Relaxed point defects in BaGe4O9 (P321)

Each is one defect in a periodic cell, named by the atoms that it adds and removes. Nearby atoms may have rearranged, and its site needn't be the most stable one. Unless it was free, the lattice is the bulk crystal's, which may come from another functional.

Al in place of one Ge atom (AlBa6Ge23O54, atomic moments summing to 0.9 μB), relaxed in r2SCAN:
84
Lattice="0 0 -9.5098 5.8247 -10.0887 0 -5.8247 -10.0887 0" pbc="T T T"
Al -0.053 -13.404 -9.058
O -0.07 -8.317 -8.893
O 1.379 -6.069 -8.884
O -1.18 -5.878 -8.742
O 4.612 -11.001 -8.468
O -4.38 -10.746 -8.457
O -0.194 -18.659 -8.364
O 0.023 -15.146 -8.298
O -1.62 -12.84 -8.329
O 2.696 -8.965 -8.063
O -3.329 -7.821 -8.076
O 0.629 -3.341 -8.048
O 1.039 -13.028 -7.571
Ge 1.018 -8.62 -7.555
Ge -2.195 -6.574 -7.482
Ge 1.03 -5.021 -7.517
Ge -4.742 -11.913 -7.192
Ge 3.824 -10.068 -7.194
Ge 0.995 -18.187 -7.126
O 2.779 -15.143 -7.149
O 0.228 -10.146 -7.038
O 2.724 -4.965 -6.911
Ge -2.175 -13.538 -6.847
Ge 1.008 -14.93 -6.744
Ge 1.087 -11.621 -6.514
O 0.539 -16.686 -6.268
O 2.819 -11.298 -6.328
O 1.297 -7.406 -6.314
O -3.236 -12.236 -6.229
O -1.433 -7.502 -6.182
O -0.128 -5.16 -6.197
O -0.113 -1.466 -5.952
O -0.872 -14.252 -5.858
O -4.424 -9.308 -5.887
O 4.569 -9.153 -5.88
O 1.513 -14.131 -5.199
Ge -0.052 -6.737 -5.169
O 0.204 -11.816 -5.011
Ba -1.904 -16.797 -4.825
Ba -1.98 -10.059 -4.775
Ge -5.781 -10.039 -4.799
Ba -1.804 -3.375 -4.828
Ge 0.022 -13.535 -4.295
O -0.074 -8.296 -4.157
O 1.364 -6.071 -4.113
O -1.222 -5.869 -3.979
O 4.632 -10.991 -3.714
O -4.381 -10.726 -3.713
O -0.199 -18.65 -3.611
O -1.606 -12.895 -3.632
O -0.152 -15.164 -3.407
O 2.701 -8.95 -3.33
O -3.335 -7.836 -3.294
O 0.642 -3.325 -3.301
Ge 1.022 -8.599 -2.83
Ge 1.022 -5 -2.76
O 1.057 -13.073 -2.745
Ge -2.221 -6.566 -2.701
Ge 3.823 -10.058 -2.459
Ge 0.991 -18.238 -2.358
Ge -4.731 -11.896 -2.442
O 0.214 -10.139 -2.379
O 2.681 -15.185 -2.327
Ge -2.15 -13.573 -2.106
O 2.705 -4.969 -2.14
Ge 0.877 -15.041 -1.915
Ge 1.072 -11.575 -1.785
O -3.184 -12.214 -1.553
O 2.814 -11.299 -1.621
O 0.493 -16.786 -1.45
O 1.314 -7.444 -1.54
O -0.141 -5.176 -1.453
O -1.421 -7.514 -1.432
O -0.095 -1.506 -1.177
O -4.421 -9.371 -1.136
O 4.574 -9.175 -1.127
O -0.906 -14.195 -1.031
Ge -0.035 -6.76 -0.419
O 1.403 -14.331 -0.302
O 0.235 -11.781 -0.288
Ba -1.929 -16.823 -0.078
Ba -1.849 -3.396 -0.067
Ge -5.785 -10.066 -0.034
Ba -1.969 -10.099 -0.016

Al in place of one Ge atom (AlBa6Ge23O54, charge +2, atomic moments summing to 0.9 μB), loosely relaxed in r2SCAN:
84
Lattice="0 0 -9.5098 5.8247 -10.0887 0 -5.8247 -10.0887 0" pbc="T T T"
Ge 0.156 -13.539 -9.158
O -0.057 -8.255 -8.875
O -1.314 -5.885 -8.894
O 1.373 -6.043 -8.79
O -0.194 -18.636 -8.501
O -4.395 -10.593 -8.486
O 1.193 -12.351 -8.299
O 4.752 -11.115 -8.283
O 0.613 -3.308 -8.161
O 2.598 -9.126 -8.067
O -3.276 -7.913 -8.081
O -0.163 -14.512 -7.55
O -2.318 -12.422 -7.641
Ge 0.974 -8.55 -7.494
Ge -2.13 -6.643 -7.543
Ge 1.238 -4.869 -7.485
Ge 0.726 -1.708 -7.415
Ge 3.677 -10.209 -7.156
Ge -4.798 -8.337 -7.234
O 2.743 -15.284 -7.061
O -2.905 -14.941 -7.002
O 0.128 -10.013 -6.857
Ge 0.934 -11.584 -6.741
Al -1.593 -13.861 -6.577
O -3.211 -12.187 -6.623
Ge 1.071 -15.312 -6.458
O 0.426 -16.946 -6.377
O 2.636 -11.394 -6.253
O -1.234 -7.517 -6.307
O 1.434 -7.436 -6.22
O 0.023 -5.106 -6.227
O -0.366 -12.412 -5.855
O -4.415 -9.476 -5.939
O 4.575 -9.335 -5.939
O 0.019 -1.661 -5.819
Ge 0.048 -6.663 -5.195
O -1.201 -14.622 -5.066
O 1.382 -14.413 -4.988
Ba -1.936 -10.057 -4.81
Ba 3.772 -6.948 -4.846
Ba -1.858 -3.362 -4.76
Ge 0.035 -0.066 -4.804
Ge -0.071 -13.492 -4.21
O -1.274 -5.857 -4.168
O -0.104 -8.202 -4.1
O 1.393 -6.055 -4.022
O -0.164 -18.692 -3.761
O 1.25 -12.3 -3.66
O 4.594 -11.037 -3.695
O -4.362 -10.659 -3.631
O -1.433 -12.529 -3.37
O -3.208 -7.919 -3.395
O 2.608 -9.047 -3.311
O 0.748 -3.266 -3.275
Ge 0.994 -8.482 -2.755
Ge -2.038 -6.678 -2.836
Ge 1.261 -4.886 -2.712
O -0.113 -14.495 -2.618
Ge -4.732 -8.354 -2.567
Ge -4.617 -11.885 -2.363
Ge 3.72 -10.159 -2.447
O -2.975 -5.204 -2.358
O -2.856 -14.923 -2.207
O 0.148 -9.949 -2.158
Ge 0.995 -11.501 -2.127
Ge -1.873 -13.425 -1.862
Ge 1.173 -15.382 -1.829
O 0.486 -16.984 -1.694
O 2.681 -11.349 -1.551
O -1.248 -7.532 -1.523
O 1.441 -7.379 -1.464
O 0.005 -5.134 -1.48
O -3.134 -12.176 -1.41
O -4.377 -9.405 -1.207
O 4.51 -9.253 -1.154
O -0.068 -1.51 -1.152
O -0.137 -12.253 -0.99
Ge 0.034 -6.679 -0.407
O 1.43 -14.61 -0.256
O -1.454 -14.113 -0.201
Ba -1.965 -9.966 -0.164
Ba -1.783 -3.399 -0.16
Ge -5.783 -10.02 -0.135
Ba 3.797 -6.774 -0.1

Al in place of one Ge atom (AlBa6Ge23O54, charge -1), relaxed in r2SCAN:
84
Lattice="0 0 -9.5098 5.8247 -10.0887 0 -5.8247 -10.0887 0" pbc="T T T"
Ba -1.891 -16.766 -9.468
Ba 3.816 -13.431 -9.467
Ba -1.925 -10.161 -9.466
Ge -0.001 0 -9.504
Al 0.001 -13.453 -9.016
O -0.037 -8.26 -8.953
O 1.344 -5.991 -8.952
O -1.311 -5.929 -8.953
O -0.159 -18.646 -8.384
O 4.576 -10.993 -8.385
O -4.419 -10.719 -8.385
O 2.698 -8.965 -8.076
O -3.29 -7.944 -8.075
O 0.588 -3.27 -8.075
O -0.144 -14.994 -7.938
O 1.401 -12.811 -7.928
O -1.27 -12.564 -7.943
Ge 1.017 -8.583 -7.588
Ge -2.121 -6.678 -7.587
Ge 1.098 -4.916 -7.586
O 2.815 -15.288 -7.146
O 0.183 -10.093 -7.14
Ge 3.734 -10.085 -7.123
Ge -4.778 -8.279 -7.121
O 2.82 -4.885 -7.137
Ge 1.042 -1.812 -7.122
Ge 1.072 -15.23 -6.719
Ge -2.081 -13.493 -6.718
Ge 1.007 -11.63 -6.715
O -1.285 -7.597 -6.338
O 1.395 -7.401 -6.337
O -0.114 -5.178 -6.335
O 0.633 -16.901 -6.181
O -3.305 -12.274 -6.181
O 2.674 -11.179 -6.18
O -4.41 -9.478 -5.873
O 4.587 -9.169 -5.873
O -0.18 -1.531 -5.874
O -1.314 -14.247 -5.325
O 1.345 -14.194 -5.322
O -0.031 -11.916 -5.323
Ge -0.001 -6.727 -5.269
Ge 0 -0.001 -4.752
Ba -1.912 -16.796 -4.74
Ba 3.853 -13.436 -4.737
Ba -1.942 -10.123 -4.736
Ge -0.002 -13.453 -4.259
O -0.036 -8.259 -4.203
O 1.343 -5.992 -4.2
O -1.309 -5.931 -4.201
O -0.161 -18.648 -3.632
O 4.577 -10.993 -3.634
O -4.419 -10.717 -3.633
O 2.702 -8.958 -3.321
O -3.288 -7.951 -3.321
O 0.583 -3.269 -3.321
O -0.107 -15.005 -3.192
O 1.394 -12.767 -3.189
O -1.298 -12.587 -3.195
Ge 1.018 -8.58 -2.835
Ge -2.119 -6.681 -2.836
Ge 1.094 -4.917 -2.833
O 2.809 -15.293 -2.418
O 0.187 -10.092 -2.406
Ge 3.74 -10.081 -2.371
Ge -4.778 -8.287 -2.369
O 2.817 -4.883 -2.4
Ge 1.037 -1.81 -2.369
Ge 1.089 -15.234 -1.911
Ge -2.092 -13.509 -1.914
Ge 1 -11.613 -1.911
O -1.286 -7.594 -1.582
O 1.391 -7.402 -1.582
O -0.114 -5.179 -1.58
O 0.612 -16.906 -1.438
O -3.299 -12.258 -1.436
O 2.686 -11.194 -1.439
O -4.409 -9.479 -1.116
O 4.588 -9.169 -1.116
O -0.18 -1.531 -1.117
O -1.292 -14.252 -0.573
O 1.344 -14.179 -0.564
O -0.036 -11.927 -0.562
Ge -0.002 -6.726 -0.512

Cu in place of one Ge atom (Ba6CuGe23O54, charge -3), loosely relaxed in r2SCAN:
84
Lattice="0 0 -9.5098 5.8247 -10.0887 0 -5.8247 -10.0887 0" pbc="T T T"
Ba -1.912 -3.364 -9.46
Ba -1.945 -16.7 -9.379
Ba -1.979 -10.295 -9.167
Ge 0.129 -13.448 -8.982
O -1.443 -5.968 -8.976
O -0.104 -8.286 -8.946
O 1.258 -6.015 -8.896
O -0.227 -18.603 -8.436
O 4.462 -10.959 -8.448
O -4.544 -10.664 -8.43
O 0.088 -15.092 -8.118
O 2.61 -8.919 -8.086
O -3.337 -8 -8.051
O 1.657 -12.776 -8.043
O 0.748 -3.289 -8.02
O -0.77 -12.425 -7.756
Ge -2.241 -6.664 -7.569
Ge 0.933 -8.564 -7.55
Ge 1.274 -4.938 -7.476
Ge 3.599 -10.109 -7.155
Ge 0.959 -18.363 -7.148
O 2.668 -15.353 -7.064
Ge -4.669 -11.861 -7.121
O 0.092 -10.051 -7.073
O 2.933 -5.231 -7.05
Ge 0.795 -11.723 -6.854
Ge 0.855 -15.198 -6.515
Cu -2.192 -13.481 -6.514
O -3.072 -11.803 -6.451
O -1.295 -7.56 -6.37
O -0.062 -5.149 -6.31
O 0.484 -16.94 -6.183
O 2.514 -11.16 -6.247
O 1.349 -7.464 -6.241
O -4.47 -9.426 -5.87
O 4.524 -9.21 -5.928
O -0.132 -1.546 -5.903
O -0.769 -14.552 -5.59
Ge -0.044 -6.694 -5.262
O 1.59 -14.266 -5.166
O 0.129 -11.937 -5.223
Ba 3.823 -6.681 -4.865
Ba -1.92 -10.227 -4.758
Ge 5.787 -10.086 -4.803
Ba -1.897 -3.313 -4.848
Ge 0.104 -13.536 -4.303
O -0.151 -8.202 -4.152
O -1.355 -5.894 -4.216
O 1.303 -5.995 -4.128
O -0.217 -18.65 -3.651
O 4.525 -10.97 -3.683
O -4.45 -10.703 -3.659
O 2.635 -8.903 -3.356
O -3.318 -7.959 -3.36
O -1.35 -12.731 -3.346
O 0.649 -3.251 -3.277
O -0.134 -15.017 -3.104
O 1.426 -12.832 -3.131
Ge -2.115 -6.728 -2.87
Ge 0.952 -8.538 -2.826
Ge 1.096 -4.91 -2.767
O 0.183 -10.106 -2.467
Ge 1.019 -18.399 -2.404
Ge 3.713 -10.01 -2.442
O -2.977 -5.258 -2.361
Ge -4.755 -11.845 -2.349
O 2.809 -4.889 -2.273
Ge 1.044 -11.589 -1.967
Ge 1.13 -15.287 -1.923
Ge -2.057 -13.497 -1.932
O -1.278 -7.618 -1.609
O -3.225 -12.192 -1.468
O 2.694 -11.122 -1.465
O 1.352 -7.4 -1.543
O -0.134 -5.164 -1.536
O 0.643 -16.941 -1.421
O -4.454 -9.52 -1.167
O 4.554 -9.127 -1.164
O -0.193 -1.539 -1.132
O 1.404 -14.13 -0.651
O -0.03 -11.919 -0.636
O -1.329 -14.141 -0.475
Ge -0.064 -6.729 -0.465
Ge 5.74 -10.066 -0.018

Cu in place of one Ge atom (Ba6CuGe23O54, charge -1, atomic moments summing to 1.9 μB), loosely relaxed in r2SCAN:
84
Lattice="0 0 -9.5098 5.8247 -10.0887 0 -5.8247 -10.0887 0" pbc="T T T"
Ba -1.913 -3.316 -9.509
Ge -0.001 -13.455 -9.002
O -0.05 -8.259 -8.946
O 1.354 -6.008 -8.943
O -1.3 -5.917 -8.944
O -0.252 -18.621 -8.308
O 4.609 -11.085 -8.316
O -4.348 -10.655 -8.319
O 2.686 -8.997 -8.098
O -3.31 -7.912 -8.094
O 0.62 -3.271 -8.095
O -0.096 -15.007 -7.94
O 1.388 -12.766 -7.933
O -1.295 -12.598 -7.937
Ge 1.018 -8.59 -7.593
Ge -2.121 -6.674 -7.589
Ge 1.104 -4.918 -7.59
O 0.168 -10.089 -7.13
Ge 3.773 -10.086 -7.149
Ge -4.794 -8.306 -7.141
O -2.993 -5.186 -7.131
O 2.827 -4.903 -7.127
Ge 1.022 -1.784 -7.149
Ge 1.104 -15.261 -6.675
Ge -2.124 -13.501 -6.673
Ge 1.021 -11.591 -6.672
O -1.295 -7.589 -6.331
O 1.394 -7.42 -6.331
O -0.096 -5.18 -6.328
O 0.642 -16.907 -6.17
O -3.318 -12.276 -6.176
O 2.68 -11.172 -6.179
O -4.409 -9.451 -5.854
O 4.562 -9.183 -5.852
O -0.155 -1.546 -5.855
O -1.299 -14.262 -5.321
O 1.353 -14.166 -5.323
O -0.05 -11.916 -5.317
Ge 0.002 -6.732 -5.262
Ba -1.991 -10.089 -4.759
Ba 3.908 -6.769 -4.752
Ba -1.915 -3.326 -4.764
Ge 0 -0.002 -4.76
Ge 0 -13.45 -4.248
O -0.049 -8.264 -4.192
O 1.354 -6.013 -4.189
O -1.297 -5.919 -4.19
O -0.151 -18.633 -3.669
O 4.56 -10.997 -3.671
O -4.409 -10.733 -3.67
O 2.682 -9.011 -3.331
O -3.315 -7.904 -3.338
O 0.639 -3.272 -3.344
O -0.098 -15.003 -3.185
O 1.392 -12.763 -3.177
O -1.296 -12.592 -3.18
Ge 1.024 -8.59 -2.838
Ge -2.124 -6.679 -2.838
Ge 1.103 -4.917 -2.839
Ge 1.021 -18.399 -2.369
O 2.828 -15.276 -2.387
Ge -4.795 -11.869 -2.375
O 0.169 -10.089 -2.374
Ge 3.779 -10.101 -2.365
O 2.83 -4.903 -2.382
Ge 1.104 -15.263 -1.924
Ge -2.124 -13.504 -1.921
Ge 1.019 -11.59 -1.917
O -1.297 -7.582 -1.573
O 1.389 -7.417 -1.575
O -0.092 -5.174 -1.571
O 0.623 -16.913 -1.422
O -3.315 -12.266 -1.419
O 2.688 -11.184 -1.415
O -4.348 -9.534 -1.205
O 4.616 -9.092 -1.206
O -0.263 -1.552 -1.217
O -1.304 -14.261 -0.566
O 1.351 -14.177 -0.567
O -0.046 -11.92 -0.562
Ge 0 -6.727 -0.51
Cu -5.818 -10.091 -0.002
Ba -2 -10.09 -0.004
Ba 3.913 -6.779 -0.01

Cu in place of one Ge atom (Ba6CuGe23O54, charge +1), loosely relaxed in r2SCAN:
84
Lattice="0 0 -9.5098 5.8247 -10.0887 0 -5.8247 -10.0887 0" pbc="T T T"
Ge 0.041 -13.402 -9.056
O -0.125 -8.222 -8.823
O -1.266 -5.821 -8.779
O 1.393 -6.092 -8.729
O -0.189 -18.674 -8.548
O 4.539 -11.023 -8.505
O -4.436 -10.652 -8.439
O 1.553 -12.554 -8.332
O 2.632 -8.943 -8.059
O -3.31 -7.878 -8.115
O -0.865 -12.084 -8.045
O 0.886 -3.327 -8.044
O -0.313 -14.469 -7.473
Ge 0.988 -8.503 -7.491
Ge -2.18 -6.635 -7.519
Ge 1.146 -4.964 -7.409
Ge -4.826 -8.379 -7.273
Ge -4.575 -11.886 -7.178
Ge 3.671 -10.166 -7.231
O 2.681 -15.271 -7.008
Ge 0.907 -11.603 -6.961
Cu -1.7 -13.186 -6.866
O 0.205 -9.966 -6.85
O 2.881 -5.225 -6.822
Ge 0.963 -15.328 -6.572
O 0.343 -16.971 -6.481
O -2.944 -11.911 -6.492
O 2.607 -11.291 -6.327
O -1.366 -7.483 -6.216
O 1.339 -7.381 -6.186
O -0.059 -5.089 -6.142
O 4.593 -9.298 -5.999
O -4.398 -9.443 -5.932
O 0.009 -1.629 -5.92
O -2.546 -14.368 -5.797
O -0.025 -12.287 -5.593
Ge -0.053 -6.682 -5.129
O 1.038 -14.694 -4.937
Ge 0.023 -0.073 -4.859
Ba -1.931 -10.093 -4.821
Ba 3.83 -6.89 -4.813
Ba -1.883 -3.329 -4.847
Ge 0.142 -13.352 -4.124
O -0.173 -8.214 -4.06
O -1.321 -5.828 -4.066
O 1.335 -6.139 -3.97
O -0.186 -18.716 -3.766
O 4.539 -11.03 -3.768
O -4.404 -10.682 -3.658
O -1.443 -12.708 -3.53
O 1.537 -12.493 -3.384
O 2.64 -8.943 -3.332
O -3.273 -7.936 -3.338
O 0.719 -3.305 -3.311
Ge 0.998 -8.452 -2.774
Ge -2.143 -6.675 -2.775
O -0.187 -14.591 -2.701
Ge 1.215 -4.911 -2.707
Ge 3.777 -10.078 -2.503
Ge -4.794 -8.421 -2.504
Ge -4.621 -11.919 -2.399
O 2.741 -15.303 -2.287
O -2.873 -15.001 -2.318
O 0.206 -9.98 -2.229
Ge 1.126 -11.466 -2.003
Ge -1.856 -13.539 -1.941
O 0.422 -17.033 -1.653
Ge 1.065 -15.403 -1.737
O -3.08 -12.221 -1.544
O -1.317 -7.486 -1.453
O 2.768 -11.161 -1.447
O 1.401 -7.417 -1.415
O 0.034 -5.116 -1.4
O 4.64 -9.206 -1.254
O -4.382 -9.508 -1.184
O -0.066 -1.59 -1.181
O -0.097 -12.271 -1.042
Ge 0.003 -6.68 -0.372
O -1.453 -14.185 -0.302
O 1.25 -14.66 -0.165
Ba -1.977 -10.047 -0.082
Ba 3.839 -6.812 -0.102
Ba -1.867 -3.344 -0.074
Ge -0.004 -0.05 -0.089

Cu in place of one Ge atom (Ba6CuGe23O54, charge +3, atomic moments summing to 1.7 μB), loosely relaxed in r2SCAN:
84
Lattice="0 0 -9.5098 5.8247 -10.0887 0 -5.8247 -10.0887 0" pbc="T T T"
Ge 0.078 -13.53 -9.144
O -1.252 -5.889 -8.863
O -0.058 -8.263 -8.798
O 1.418 -6.041 -8.72
O -0.176 -18.645 -8.524
O 0.584 -11.966 -8.468
O -4.406 -10.605 -8.543
O 4.757 -11.138 -8.301
O -3.227 -7.924 -8.059
O 0.621 -3.309 -8.145
O 2.577 -9.17 -8.049
O 0.022 -14.485 -7.578
O -2.519 -12.452 -7.6
Ge -2.056 -6.673 -7.524
Ge 0.616 -1.669 -7.469
Ge 0.993 -8.543 -7.429
Ge 1.247 -4.843 -7.437
Ge -4.78 -8.338 -7.264
Ge 3.645 -10.283 -7.169
O -2.963 -5.203 -7.025
O -2.865 -14.983 -6.924
Ge 0.841 -11.558 -6.788
O -3.308 -11.946 -6.647
O 0.184 -9.938 -6.624
Ge 1.164 -15.341 -6.548
O 2.595 -11.621 -6.499
O 0.456 -16.949 -6.407
Cu -1.721 -13.66 -6.437
O -1.202 -7.517 -6.246
O 1.472 -7.405 -6.189
O 0.049 -5.095 -6.172
O -4.465 -9.486 -5.966
O 4.481 -9.41 -5.91
O -0.383 -12.419 -5.801
O -0.037 -1.665 -5.842
Ge 0.086 -6.66 -5.146
O 1.347 -14.497 -5.014
O -1.359 -14.532 -4.93
Ba 3.794 -6.998 -4.878
Ba -1.975 -9.948 -4.828
Ba -1.83 -3.4 -4.799
Ge 0.014 -0.087 -4.805
Ge 0.042 -13.501 -4.229
O -1.206 -5.836 -4.099
O -0.094 -8.192 -4.049
O 1.448 -6.094 -3.984
O -0.147 -18.692 -3.762
O 1.24 -12.246 -3.702
O 4.586 -11.062 -3.686
O -4.358 -10.708 -3.702
O -1.558 -12.727 -3.544
O -3.199 -7.859 -3.397
O 2.602 -9.068 -3.302
O 0.763 -3.307 -3.272
Ge -1.996 -6.671 -2.792
O -0.085 -14.548 -2.691
Ge 1.008 -8.484 -2.715
Ge 1.293 -4.913 -2.693
Ge -4.726 -8.286 -2.571
Ge -4.59 -11.901 -2.413
Ge 3.715 -10.183 -2.443
O -2.931 -5.188 -2.326
O -2.826 -14.964 -2.189
Ge 0.995 -11.501 -2.128
O 0.157 -9.955 -2.118
Ge -1.848 -13.478 -1.852
Ge 1.216 -15.34 -1.804
O 0.534 -16.946 -1.625
O 2.674 -11.39 -1.553
O -3.059 -12.152 -1.509
O -1.223 -7.541 -1.478
O 1.474 -7.427 -1.394
O 0.065 -5.168 -1.442
O -4.346 -9.389 -1.263
O -0.257 -12.379 -1.219
O 4.512 -9.269 -1.163
O -0.018 -1.509 -1.183
Ge 0.081 -6.702 -0.359
O 1.472 -14.405 -0.319
O -1.486 -14.166 -0.185
Ge -5.738 -10 -0.195
Ba -1.936 -9.974 -0.159
Ba -1.693 -3.435 -0.243
Ba 3.821 -6.795 -0.062

Cu in place of one Ge atom (Ba6CuGe23O54, charge -2, atomic moments summing to 1 μB), loosely relaxed in r2SCAN:
84
Lattice="0 0 -9.5098 5.8247 -10.0887 0 -5.8247 -10.0887 0" pbc="T T T"
Ba -1.924 -16.766 -9.467
Ba -1.924 -3.363 -9.476
Ba -1.971 -10.165 -9.351
Ge 0.112 -13.448 -8.999
O -0.062 -8.26 -8.924
O -1.369 -5.946 -8.924
O 1.337 -5.989 -8.839
O -4.504 -10.683 -8.454
O -0.199 -18.611 -8.447
O 4.49 -10.963 -8.449
O 0.038 -15.079 -8.11
O 1.617 -12.773 -8.051
O 2.644 -8.911 -8.066
O -3.314 -7.98 -8.069
O 0.628 -3.288 -8.029
O -0.801 -12.425 -7.73
Ge 0.968 -8.568 -7.535
Ge -2.206 -6.661 -7.547
Ge 1.143 -4.912 -7.44
Ge 0.987 -18.36 -7.162
Ge -4.722 -11.869 -7.154
Ge 3.635 -10.114 -7.152
O 2.667 -15.348 -7.106
O 0.116 -10.058 -7.088
Ge 0.835 -11.705 -6.836
Cu -1.999 -13.5 -6.698
O 2.726 -4.954 -6.718
Ge 0.885 -15.211 -6.542
O -3.137 -12.001 -6.457
O 2.544 -11.173 -6.251
O -1.328 -7.598 -6.326
O -0.193 -5.187 -6.304
O 0.502 -16.942 -6.192
O 1.342 -7.433 -6.245
O -4.455 -9.452 -5.904
O 4.533 -9.199 -5.923
O -0.157 -1.533 -5.917
O -0.763 -14.544 -5.641
O 1.583 -14.24 -5.2
O 0.102 -11.937 -5.238
Ge -0.067 -6.722 -5.234
Ba -1.947 -10.2 -4.828
Ge 5.792 -10.085 -4.811
Ba 3.814 -6.702 -4.846
Ba -1.884 -3.327 -4.834
Ge 0.11 -13.531 -4.306
O -1.353 -5.913 -4.171
O -0.139 -8.236 -4.134
O 1.285 -6.017 -4.119
O -0.202 -18.647 -3.667
O 4.535 -10.973 -3.685
O -4.444 -10.711 -3.681
O -1.363 -12.752 -3.371
O 2.634 -8.918 -3.336
O -3.297 -7.972 -3.332
O 0.642 -3.267 -3.293
O -0.117 -15.033 -3.151
O 1.406 -12.823 -3.123
Ge 0.959 -8.538 -2.794
Ge -2.11 -6.738 -2.823
Ge 1.095 -4.918 -2.77
Ge 1.018 -18.399 -2.411
Ge -4.766 -11.854 -2.376
O 0.176 -10.091 -2.392
Ge 3.717 -10.032 -2.437
O -2.971 -5.263 -2.326
O 2.818 -4.901 -2.301
Ge 1.125 -15.289 -1.94
Ge -2.076 -13.498 -1.946
Ge 1.041 -11.587 -1.942
O -1.25 -7.606 -1.561
O -3.236 -12.193 -1.492
O 2.7 -11.143 -1.455
O 1.385 -7.39 -1.52
O -0.093 -5.151 -1.494
O 0.619 -16.938 -1.438
O -4.443 -9.514 -1.174
O 4.566 -9.136 -1.172
O -0.191 -1.534 -1.15
O 1.377 -14.139 -0.656
O -0.042 -11.919 -0.613
O -1.358 -14.136 -0.475
Ge -0.009 -6.706 -0.431
Ge 5.762 -10.075 -0.027

Cu in place of one Ge atom (Ba6CuGe23O54, atomic moments summing to 0.9 μB), relaxed in r2SCAN:
84
Lattice="0 0 -9.5098 5.8247 -10.0887 0 -5.8247 -10.0887 0" pbc="T T T"
Ba -1.944 -10.096 -9.503
Ba 3.883 -6.728 -9.508
Ge 0.012 -13.465 -8.996
O -0.017 -8.278 -8.952
O 1.336 -5.995 -8.973
O -1.317 -5.95 -8.955
O -0.194 -18.649 -8.384
O -4.443 -10.631 -8.393
O 4.65 -11.121 -8.229
O 2.697 -9.046 -8.078
O -3.27 -7.957 -8.074
O 0.552 -3.273 -8.141
O -0.11 -15.022 -7.947
O 1.411 -12.795 -7.923
O -1.242 -12.573 -7.909
Ge 1.031 -8.597 -7.58
Ge -2.098 -6.692 -7.573
Ge 1.082 -4.908 -7.622
O -3.013 -14.946 -7.195
Ge -4.765 -8.333 -7.153
Ge 0.893 -1.778 -7.203
O 0.173 -10.094 -7.118
Ge 3.732 -10.136 -7.086
O -3.002 -5.221 -7.119
Ge 1.092 -15.287 -6.693
Ge -2.165 -13.46 -6.698
Ge 0.99 -11.621 -6.676
O -0.11 -5.18 -6.357
O -3.368 -12.196 -6.322
O -1.252 -7.603 -6.326
O 1.429 -7.398 -6.349
O 0.598 -16.945 -6.224
O 2.648 -11.212 -6.134
O -4.415 -9.492 -5.879
O 4.573 -9.196 -5.853
O -0.186 -1.574 -5.822
O -1.4 -14.214 -5.302
O 1.291 -14.223 -5.314
O -0.057 -11.927 -5.302
Ge 0.04 -6.712 -5.267
Ba -1.951 -10.067 -4.791
Ge 0.006 -0.02 -4.753
Ba -1.924 -16.841 -4.75
Ba 3.86 -13.445 -4.726
Ge -0.049 -13.465 -4.248
O 0.029 -8.254 -4.206
O -1.275 -5.922 -4.201
O 1.366 -5.923 -4.213
O -4.377 -10.725 -3.683
O -0.157 -18.66 -3.644
O 4.598 -11.024 -3.629
O -3.277 -7.886 -3.394
O 2.74 -8.996 -3.266
O -0.148 -15.017 -3.174
O 1.372 -12.81 -3.18
O -1.302 -12.578 -3.153
O 0.591 -3.215 -3.214
Ge 1.051 -8.601 -2.824
Ge -2.09 -6.664 -2.838
Ge 1.083 -4.887 -2.817
O 2.82 -15.276 -2.415
O 0.201 -10.103 -2.379
Ge -4.739 -8.287 -2.426
Ge -4.75 -11.792 -2.33
Ge 3.787 -10.144 -2.342
O 2.796 -4.879 -2.324
Ge 1.095 -15.265 -1.946
Ge -2.131 -13.489 -1.896
Ge 1.019 -11.623 -1.929
O -1.3 -7.618 -1.582
O 1.396 -7.405 -1.583
O -0.151 -5.213 -1.599
O 0.646 -16.931 -1.448
O -3.293 -12.225 -1.372
O 2.704 -11.251 -1.429
O -4.33 -9.55 -1.266
O 4.595 -9.163 -1.106
O -0.228 -1.459 -1.138
O 1.345 -14.206 -0.569
O -1.313 -14.246 -0.543
O -0.02 -11.926 -0.55
Ge -0.007 -6.748 -0.517
Cu -0.007 -20.14 -0.004
Ba -1.939 -3.368 -0.009
